Relaxed crystal structures

YbAuCd (P-62m), relaxed in r2SCAN:
{"group": "P-62m", "cell": {"a": 7.693, "c": 4.018}, "sites": [["Yb", "3f", 0.4033, 0, 0], ["Cd", "3g", 0.7401, 0, 0.5], ["Au", "1a", 0, 0, 0], ["Au", "2d", "1/3", "2/3", 0.5]]}

YbH2 (P-62m), relaxed in r2SCAN:
{"group": "P-62m", "cell": {"a": 5.743, "c": 3.428}, "sites": [["H", "3f", 0.4158, 0, 0], ["H", "3g", 0.7486, 0, 0.5], ["Yb", "1a", 0, 0, 0], ["Yb", "2d", "1/3", "2/3", 0.5]]}

YbF2 (P-62m), relaxed in r2SCAN:
{"group": "P-62m", "cell": {"a": 6.117, "c": 3.547}, "sites": [["F", "3f", 0.4093, 0, 0], ["F", "3g", 0.7426, 0, 0.5], ["Yb", "1a", 0, 0, 0], ["Yb", "2d", "1/3", "2/3", 0.5]]}

YbHF (P-62m), relaxed in r2SCAN:
{"group": "P-62m", "cell": {"a": 5.849, "c": 3.534}, "sites": [["F", "3f", 0.4135, 0, 0], ["H", "3g", 0.7491, 0, 0.5], ["Yb", "1a", 0, 0, 0], ["Yb", "2d", "1/3", "2/3", 0.5]]}

YbHF (P-62m), relaxed in r2SCAN:
{"group": "P-62m", "cell": {"a": 6.066, "c": 3.54}, "sites": [["H", "3f", 0.409, 0, 0], ["F", "3g", 0.7437, 0, 0.5], ["Yb", "1a", 0, 0, 0], ["Yb", "2d", "1/3", "2/3", 0.5]]}

YbPdTl (P-62m), relaxed in r2SCAN:
{"group": "P-62m", "cell": {"a": 7.751, "c": 3.866}, "sites": [["Yb", "3f", 0.4004, 0, 0], ["Tl", "3g", 0.7325, 0, 0.5], ["Pd", "1a", 0, 0, 0], ["Pd", "2d", "1/3", "2/3", 0.5]]}

YbAgGe (P-62m), relaxed in r2SCAN:
{"group": "P-62m", "cell": {"a": 7.108, "c": 4.239}, "sites": [["Yb", "3f", 0.4215, 0, 0], ["Ag", "3g", 0.7535, 0, 0.5], ["Ge", "1a", 0, 0, 0], ["Ge", "2d", "1/3", "2/3", 0.5]]}

YbAgPb (P-62m), relaxed in r2SCAN:
{"group": "P-62m", "cell": {"a": 7.492, "c": 4.638}, "sites": [["Yb", "3f", 0.4332, 0, 0], ["Ag", "3g", 0.7607, 0, 0.5], ["Pb", "1a", 0, 0, 0], ["Pb", "2d", "1/3", "2/3", 0.5]]}

Yb3Ag3Ge2As (P-62m), relaxed in r2SCAN:
{"group": "P-62m", "cell": {"a": 7.115, "c": 4.258}, "sites": [["Yb", "3f", 0.4125, 0, 0], ["Ag", "3g", 0.7457, 0, 0.5], ["As", "1a", 0, 0, 0], ["Ge", "2d", "1/3", "2/3", 0.5]]}
